Relaxed surfaces of NiGe3SbCu11 (P21/m)

Miller indices refer to the conventional cell with roughly a = 10.5 Å, b = 4.3 Å, c = 9.2 Å, beta = 89.5°. A slab's termination, or an adsorbate's site, needn't be the most stable one. Unless it was free, the lattice is the bulk crystal's, which may come from another functional.

A (001) slab (44 Cu, 12 Ge, 4 Ni and 4 Sb atoms), relaxed in r2SCAN with the first 32 atoms held:
64
Lattice="4.1783 0 0 0 10.5172 0 0 0 31.4205" pbc="T T F"
Ni 1.045 6.609 11.706
Cu 1.045 1.173 11.767
Sb 1.045 3.933 11.78
Ge 1.045 9.113 11.812
Cu 3.134 2.502 12.649
Cu 3.134 5.291 12.597
Cu 3.134 7.904 12.578
Cu 3.134 10.451 12.612
Cu 1.045 2.538 14.128
Cu 1.045 5.152 14.109
Cu 1.045 7.94 14.057
Cu 1.045 10.509 14.094
Ge 3.134 1.33 14.894
Sb 3.134 6.51 14.926
Cu 3.134 9.27 14.939
Ni 3.134 3.834 15
Cu 1.045 1.235 16.426
Ge 1.045 3.885 16.421
Ge 1.045 9.163 16.499
Cu 1.045 6.562 16.577
Cu 3.134 2.552 17.212
Cu 3.134 5.184 17.286
Cu 3.134 7.895 17.335
Cu 3.134 10.454 17.252
Cu 1.045 2.523 18.652
Cu 1.045 5.234 18.701
Cu 1.045 10.481 18.735
Cu 1.045 7.866 18.775
Cu 3.134 3.856 19.41
Ge 3.134 1.255 19.488
Ge 3.134 6.533 19.566
Cu 3.134 9.183 19.561
Ge 1.045 3.943 7.217
Cu 1.045 1.235 7.33
Cu 1.045 6.597 7.323
Ge 1.045 9.164 7.278
Cu 3.134 2.615 7.861
Cu 3.134 5.247 7.888
Cu 3.134 7.877 8.001
Cu 3.134 10.454 7.979
Cu 1.045 2.573 9.4
Cu 1.045 5.273 9.416
Cu 1.045 7.893 9.507
Cu 1.045 10.472 9.511
Cu 3.134 3.912 10.038
Ge 3.134 1.294 10.21
Cu 3.134 9.188 10.249
Ge 3.134 6.555 10.291
Cu 1.045 1.171 21.036
Ni 1.045 6.597 20.956
Sb 1.045 3.999 21.12
Ge 1.045 9.069 21.115
Cu 3.134 2.479 21.801
Cu 3.134 10.447 21.803
Cu 3.134 7.863 21.881
Cu 3.134 5.408 22.038
Cu 1.045 7.78 23.333
Cu 1.045 10.477 23.331
Cu 1.045 2.502 23.397
Cu 1.045 5.165 23.522
Ni 3.134 3.768 23.928
Ge 3.134 1.291 24.043
Cu 3.134 9.206 23.982
Sb 3.134 6.474 24.524

A (001) slab (44 Cu, 12 Ge, 4 Ni and 4 Sb atoms), relaxed in r2SCAN:
64
Lattice="4.1783 0 0 0 10.5172 0 0 0 31.4335" pbc="T T F"
Cu 1.045 5.008 7.405
Cu 1.045 0.019 7.502
Cu 1.045 2.55 7.478
Cu 1.045 8.014 7.459
Sb 3.134 6.461 7.568
Ge 3.134 1.361 7.81
Cu 3.134 9.291 8.038
Ni 3.134 3.81 8.169
Ge 1.045 3.88 9.63
Cu 1.045 6.546 9.566
Cu 1.045 1.255 9.691
Ge 1.045 9.188 9.657
Cu 3.134 2.517 10.32
Cu 3.134 5.291 10.256
Cu 3.134 7.856 10.29
Cu 3.134 10.457 10.352
Cu 1.045 5.285 11.745
Cu 1.045 2.548 11.829
Cu 1.045 7.854 11.799
Cu 1.045 10.481 11.903
Cu 3.134 3.932 12.439
Ge 3.134 1.27 12.589
Ge 3.134 6.553 12.608
Cu 3.134 9.155 12.613
Ni 1.045 6.61 14.034
Sb 1.045 3.944 14.137
Cu 1.045 1.195 14.177
Ge 1.045 9.112 14.167
Cu 3.134 7.895 14.923
Cu 3.134 2.526 15.048
Cu 3.134 5.291 14.959
Cu 3.134 10.451 14.969
Cu 1.045 7.917 16.386
Cu 1.045 2.548 16.511
Cu 1.045 5.152 16.475
Cu 1.045 10.508 16.464
Ge 3.134 1.33 17.267
Sb 3.134 6.498 17.297
Cu 3.134 9.248 17.257
Ni 3.134 3.833 17.4
Cu 1.045 1.287 18.82
Ge 1.045 3.89 18.825
Ge 1.045 9.173 18.844
Cu 1.045 6.511 18.995
Cu 3.134 10.479 19.531
Cu 3.134 2.589 19.635
Cu 3.134 7.894 19.605
Cu 3.134 5.158 19.688
Cu 1.045 2.587 21.144
Cu 1.045 7.925 21.114
Cu 1.045 10.503 21.082
Cu 1.045 5.152 21.177
Cu 3.134 9.188 21.743
Ge 3.134 1.255 21.776
Ge 3.134 6.563 21.804
Cu 3.134 3.897 21.867
Ni 1.045 6.633 23.265
Cu 1.045 1.152 23.395
Ge 1.045 9.081 23.623
Sb 1.045 3.982 23.866
Cu 3.134 10.423 23.932
Cu 3.134 2.429 23.975
Cu 3.134 5.434 24.029
Cu 3.134 7.892 23.956

A (101) slab (44 Cu, 12 Ge, 4 Ni and 4 Sb atoms), relaxed in r2SCAN:
64
Lattice="4.1783 0 0 0 14.0081 0 0 0 27.7053" pbc="T T F"
Sb 3.134 1.07 7.02
Ge 3.134 8.233 7.409
Cu 1.045 6.852 7.677
Cu 1.045 13.64 7.715
Cu 3.134 3.589 8.219
Cu 3.134 10.623 8.233
Cu 1.045 2.176 8.302
Cu 1.045 9.229 8.394
Cu 3.134 6.115 8.823
Ni 3.134 13.158 9.023
Cu 1.045 4.668 9.107
Cu 1.045 11.642 9.196
Cu 3.134 1.591 9.741
Cu 3.134 8.644 9.941
Ge 1.045 0.166 10.114
Ge 1.045 7.164 10.141
Ge 3.134 4.226 10.637
Ge 3.134 11.252 10.627
Cu 1.045 2.687 10.783
Cu 1.045 9.742 10.949
Cu 3.134 6.683 11.539
Cu 3.134 13.662 11.566
Ni 1.045 5.188 11.678
Cu 1.045 12.186 11.854
Cu 3.134 2.108 12.202
Cu 3.134 9.311 12.386
Cu 1.045 0.645 12.646
Cu 1.045 7.746 12.58
Cu 3.134 4.791 13.272
Cu 3.134 11.742 13.315
Sb 1.045 3.24 13.476
Ge 1.045 10.293 13.621
Ge 3.134 0.221 14.084
Sb 3.134 7.274 14.23
Cu 1.045 5.723 14.433
Cu 1.045 12.78 14.391
Cu 3.134 2.768 15.125
Cu 3.134 9.869 15.059
Cu 1.045 1.203 15.319
Cu 1.045 8.406 15.503
Cu 3.134 12.336 15.852
Ni 3.134 5.326 16.027
Cu 1.045 10.86 16.139
Cu 1.045 3.831 16.166
Cu 3.134 0.772 16.756
Cu 3.134 7.827 16.922
Ge 1.045 6.288 17.068
Ge 1.045 13.27 17.078
Ge 3.134 3.35 17.565
Ge 3.134 10.348 17.591
Cu 1.045 1.87 17.764
Cu 1.045 8.922 17.965
Cu 3.134 12.88 18.51
Cu 3.134 5.846 18.598
Ni 1.045 11.364 18.683
Cu 1.045 4.399 18.882
Cu 3.134 1.285 19.312
Cu 3.134 8.338 19.403
Cu 1.045 6.925 19.486
Cu 1.045 13.899 19.472
Cu 3.134 3.662 20.028
Cu 3.134 10.882 19.99
Ge 1.045 2.28 20.296
Sb 1.045 9.444 20.685

A (100) slab (22 Cu, 6 Ge, 2 Ni and 2 Sb atoms), relaxed in r2SCAN with the first 12 atoms held:
32
Lattice="4.1783 0 0 0 9.281 0 0 0 24.8179" pbc="T T F"
Cu 1.045 5.41 11.039
Cu 1.045 0.77 11.054
Cu 3.134 3.927 11.101
Cu 3.134 8.568 11.086
Cu 3.134 6.257 12.276
Cu 3.134 1.599 12.35
Ge 1.045 3.131 12.441
Ge 1.045 7.818 12.378
Cu 3.134 3.9 13.648
Cu 1.045 5.38 13.608
Cu 3.134 8.657 13.645
Cu 1.045 0.816 13.669
Ge 1.045 7.464 7.288
Ni 3.134 6.276 7.495
Cu 3.134 8.538 8.407
Cu 1.045 5.258 8.506
Cu 1.045 0.566 8.569
Cu 3.134 3.911 8.608
Ge 3.134 1.526 9.465
Cu 1.045 2.989 9.74
Ge 3.134 6.159 9.765
Cu 1.045 7.708 9.844
Ge 3.134 1.648 14.931
Ni 1.045 2.989 14.902
Cu 1.045 7.878 15.022
Sb 3.134 6.267 15.302
Cu 3.134 8.752 16.139
Cu 1.045 5.106 16.174
Cu 1.045 0.82 16.299
Cu 3.134 3.793 16.269
Cu 3.134 1.577 17.421
Sb 1.045 3.076 17.854

A (20-1) slab (66 Cu, 18 Ge, 6 Ni and 6 Sb atoms), relaxed in r2SCAN with the first 32 atoms held:
96
Lattice="4.1783 0 0 0 21.359 0 0 0 26.5919" pbc="T T F"
Cu 3.134 1.966 11.711
Ni 3.134 4.523 11.731
Cu 3.134 17.95 11.73
Ge 3.134 20.705 11.71
Cu 3.134 7.332 11.808
Ge 3.134 9.968 11.766
Cu 3.134 12.581 11.845
Cu 3.134 15.343 11.854
Cu 1.045 0.7 12.399
Cu 1.045 5.949 12.435
Cu 1.045 19.297 12.389
Ge 1.045 3.313 12.478
Ni 1.045 8.758 12.513
Cu 1.045 11.315 12.533
Ge 1.045 13.935 12.534
Cu 1.045 16.69 12.513
Cu 3.134 0.701 13.932
Cu 3.134 3.204 14.035
Sb 3.134 5.911 14.02
Cu 3.134 13.919 14.028
Cu 3.134 19.188 13.98
Cu 3.134 8.642 14.07
Cu 3.134 11.283 14.066
Ge 3.134 16.657 14.072
Ge 1.045 9.905 14.741
Cu 1.045 15.279 14.748
Cu 1.045 17.921 14.744
Cu 1.045 1.999 14.778
Cu 1.045 7.374 14.833
Cu 1.045 12.643 14.785
Sb 1.045 20.651 14.794
Cu 1.045 4.502 14.882
Ge 3.134 7.294 7.2
Cu 3.134 15.491 7.245
Cu 3.134 10.055 7.345
Ge 3.134 17.938 7.308
Cu 3.134 1.973 7.447
Cu 3.134 4.63 7.401
Ni 3.134 12.592 7.397
Cu 3.134 20.658 7.413
Ge 1.045 0.583 7.744
Ge 1.045 11.398 7.662
Cu 1.045 14.121 7.655
Cu 1.045 5.975 7.807
Cu 1.045 8.687 7.755
Cu 1.045 3.322 7.939
Cu 1.045 19.356 7.865
Ni 1.045 16.825 8.026
Cu 3.134 8.743 9.388
Sb 3.134 14.027 9.386
Cu 3.134 0.603 9.541
Ge 3.134 3.34 9.539
Cu 3.134 5.934 9.523
Cu 3.134 19.315 9.501
Cu 3.134 11.292 9.571
Cu 3.134 16.698 9.575
Cu 1.045 1.923 10.123
Cu 1.045 4.604 10.182
Sb 1.045 7.365 10.193
Cu 1.045 10.093 10.154
Ge 1.045 17.976 10.171
Cu 1.045 20.699 10.165
Cu 1.045 12.591 10.268
Cu 1.045 15.402 10.295
Ge 3.134 1.878 16.341
Cu 3.134 9.915 16.334
Ge 3.134 12.608 16.278
Cu 3.134 15.192 16.304
Ni 3.134 17.814 16.323
Cu 3.134 4.525 16.422
Cu 3.134 7.343 16.444
Cu 3.134 20.486 16.538
Ni 1.045 0.736 17.01
Cu 1.045 3.244 17.013
Cu 1.045 8.672 16.968
Cu 1.045 13.856 16.98
Ge 1.045 16.551 16.971
Cu 1.045 19.148 17.023
Ge 1.045 5.913 17.052
Cu 1.045 11.316 17.053
Cu 3.134 13.805 18.545
Cu 3.134 0.684 18.633
Cu 3.134 5.912 18.596
Cu 3.134 11.211 18.571
Cu 3.134 16.411 18.552
Cu 3.134 3.252 18.657
Ge 3.134 8.621 18.773
Sb 3.134 19.182 18.948
Cu 1.045 20.728 19.036
Cu 1.045 4.589 19.137
Cu 1.045 7.268 19.113
Cu 1.045 9.887 19.107
Cu 1.045 15.144 19.073
Ge 1.045 1.966 19.214
Cu 1.045 17.643 19.188
Sb 1.045 12.542 19.724

A (201) slab (66 Cu, 18 Ge, 6 Ni and 6 Sb atoms), relaxed in r2SCAN with the first 32 atoms held:
96
Lattice="4.1783 0 0 0 21.31 0 0 0 26.6218" pbc="T T F"
Ge 3.134 8.956 11.72
Cu 3.134 14.13 11.738
Cu 3.134 16.972 11.722
Cu 3.134 1.068 11.781
Cu 3.134 3.64 11.753
Cu 3.134 6.282 11.815
Cu 3.134 11.575 11.795
Sb 3.134 19.6 11.804
Cu 1.045 2.309 12.513
Cu 1.045 7.602 12.493
Cu 1.045 12.816 12.527
Sb 1.045 15.594 12.504
Ge 1.045 4.928 12.588
Cu 1.045 10.243 12.555
Cu 1.045 18.221 12.586
Cu 1.045 21.064 12.57
Cu 3.134 5.001 14.017
Cu 3.134 7.728 13.987
Ge 3.134 12.921 14.042
Ge 3.134 2.343 14.063
Cu 3.134 10.325 14.092
Cu 3.134 21.004 14.118
Cu 3.134 15.648 14.177
Ni 3.134 18.35 14.171
Ni 1.045 3.606 14.717
Cu 1.045 6.308 14.712
Cu 1.045 0.951 14.77
Ge 1.045 9.035 14.846
Cu 1.045 11.63 14.797
Ge 1.045 19.613 14.825
Cu 1.045 14.227 14.901
Cu 1.045 16.954 14.872
Sb 3.134 11.626 6.918
Ge 3.134 0.923 7.18
Cu 3.134 3.448 7.408
Cu 3.134 6.005 7.372
Cu 3.134 16.894 7.388
Cu 3.134 19.556 7.425
Cu 3.134 14.297 7.471
Sb 1.045 7.547 7.622
Cu 3.134 9.031 7.557
Ge 1.045 18.225 7.819
Cu 1.045 20.901 7.888
Cu 1.045 2.149 7.969
Cu 1.045 4.742 7.979
Cu 1.045 12.923 7.968
Cu 1.045 15.582 7.961
Cu 1.045 10.321 8.061
Cu 3.134 20.984 9.442
Ge 3.134 4.848 9.528
Cu 3.134 12.849 9.514
Ge 3.134 15.612 9.534
Cu 3.134 18.23 9.518
Cu 3.134 2.218 9.573
Cu 3.134 7.545 9.596
Ni 3.134 10.337 9.636
Cu 1.045 19.506 10.075
Ge 1.045 0.946 10.232
Cu 1.045 3.562 10.235
Cu 1.045 6.22 10.237
Cu 1.045 8.834 10.196
Cu 1.045 14.18 10.164
Ni 1.045 16.886 10.161
Ge 1.045 11.559 10.261
Cu 3.134 3.736 16.284
Ge 3.134 16.986 16.329
Cu 3.134 0.852 16.398
Sb 3.134 6.411 16.41
Cu 3.134 9.146 16.421
Cu 3.134 11.674 16.391
Cu 3.134 14.325 16.383
Cu 3.134 19.63 16.416
Cu 1.045 5.012 17.045
Cu 1.045 10.356 16.998
Cu 1.045 15.672 17.015
Cu 1.045 20.874 17.012
Sb 1.045 2.365 17.083
Ge 1.045 13.02 17.134
Cu 1.045 18.255 17.096
Cu 1.045 7.814 17.203
Cu 3.134 15.703 18.611
Ni 3.134 5.162 18.663
Cu 3.134 13.069 18.662
Cu 3.134 18.266 18.709
Cu 3.134 2.447 18.821
Cu 3.134 7.78 18.831
Ge 3.134 20.876 18.824
Ge 3.134 10.457 18.915
Ni 1.045 11.707 19.042
Cu 1.045 9.15 19.231
Cu 1.045 14.383 19.186
Cu 1.045 19.598 19.17
Cu 1.045 0.91 19.25
Cu 1.045 3.78 19.308
Ge 1.045 6.281 19.321
Ge 1.045 16.941 19.343

A (010) slab (66 Cu, 18 Ge, 6 Ni and 6 Sb atoms), relaxed in r2SCAN:
96
Lattice="9.281 0 0 0.0281 10.5171 0 0 0 24.7258" pbc="T T F"
Sb 3.087 6.507 6.764
Ge 7.738 1.308 7.043
Ge 3.095 1.382 7.027
Cu 5.376 2.546 7.11
Cu 7.818 3.909 7.053
Cu 5.471 5.313 7.056
Ge 7.741 6.572 7.089
Cu 0.734 0.029 7.181
Cu 5.408 0 7.209
Cu 0.75 2.597 7.157
Cu 0.707 5.208 7.151
Cu 0.694 7.913 7.152
Cu 5.468 7.893 7.174
Cu 7.765 9.225 7.171
Cu 3.102 9.339 7.165
Ni 2.995 3.834 7.32
Cu 3.896 5.343 9.128
Cu 1.552 6.577 9.14
Cu 3.89 7.918 9.146
Cu 8.535 0.037 9.245
Cu 1.61 1.308 9.245
Cu 8.586 2.559 9.225
Ge 1.571 3.926 9.239
Sb 6.192 3.99 9.153
Cu 8.593 5.305 9.231
Cu 8.558 7.878 9.241
Ge 6.187 9.126 9.2
Ge 1.521 9.213 9.182
Cu 3.89 0.02 9.251
Cu 6.272 1.221 9.267
Cu 3.901 2.528 9.252
Ni 6.347 6.645 9.297
Cu 0.786 2.61 11.314
Cu 5.369 2.551 11.317
Ni 3.028 3.887 11.292
Cu 7.869 3.921 11.293
Cu 0.723 5.252 11.305
Cu 5.391 5.31 11.294
Sb 3.077 6.542 11.332
Cu 0.698 7.925 11.3
Cu 5.404 7.94 11.295
Cu 7.752 9.221 11.306
Cu 3.087 9.294 11.299
Cu 0.778 10.495 11.309
Cu 5.418 10.49 11.319
Ge 7.789 1.313 11.353
Ge 3.108 1.375 11.35
Ge 7.715 6.581 11.355
Cu 3.891 0.027 13.407
Cu 8.531 0.022 13.417
Cu 6.222 1.223 13.427
Cu 1.557 1.296 13.42
Cu 3.905 2.577 13.431
Cu 8.611 2.592 13.426
Ge 1.594 3.936 13.371
Sb 6.232 3.976 13.394
Cu 3.918 5.208 13.431
Cu 8.586 5.265 13.421
Cu 1.441 6.596 13.432
Ni 6.282 6.63 13.433
Cu 8.523 7.907 13.412
Cu 3.94 7.966 13.408
Ge 6.201 9.143 13.375
Ge 1.521 9.204 13.373
Ni 2.962 3.872 15.428
Ge 7.788 1.304 15.543
Ge 3.123 1.391 15.526
Cu 0.751 2.639 15.485
Cu 0.716 5.212 15.494
Ge 7.738 6.591 15.487
Cu 0.723 7.958 15.501
Cu 5.408 7.989 15.473
Cu 7.699 9.209 15.48
Cu 3.037 9.296 15.459
Cu 0.774 10.48 15.481
Cu 5.419 10.497 15.475
Cu 5.42 2.599 15.58
Cu 7.757 3.94 15.586
Cu 5.413 5.174 15.597
Sb 3.118 6.527 15.573
Ni 6.314 6.683 17.406
Cu 3.873 0 17.517
Cu 8.576 10.488 17.545
Cu 6.207 1.179 17.56
Cu 1.544 1.292 17.554
Cu 3.842 2.624 17.552
Cu 8.615 2.604 17.574
Ge 1.568 3.945 17.637
Cu 8.602 5.309 17.575
Cu 8.559 7.92 17.568
Cu 3.933 7.971 17.616
Cu 3.838 5.204 17.67
Cu 1.491 6.608 17.673
Ge 6.214 9.135 17.699
Ge 1.571 9.209 17.683
Sb 6.222 4.01 17.962
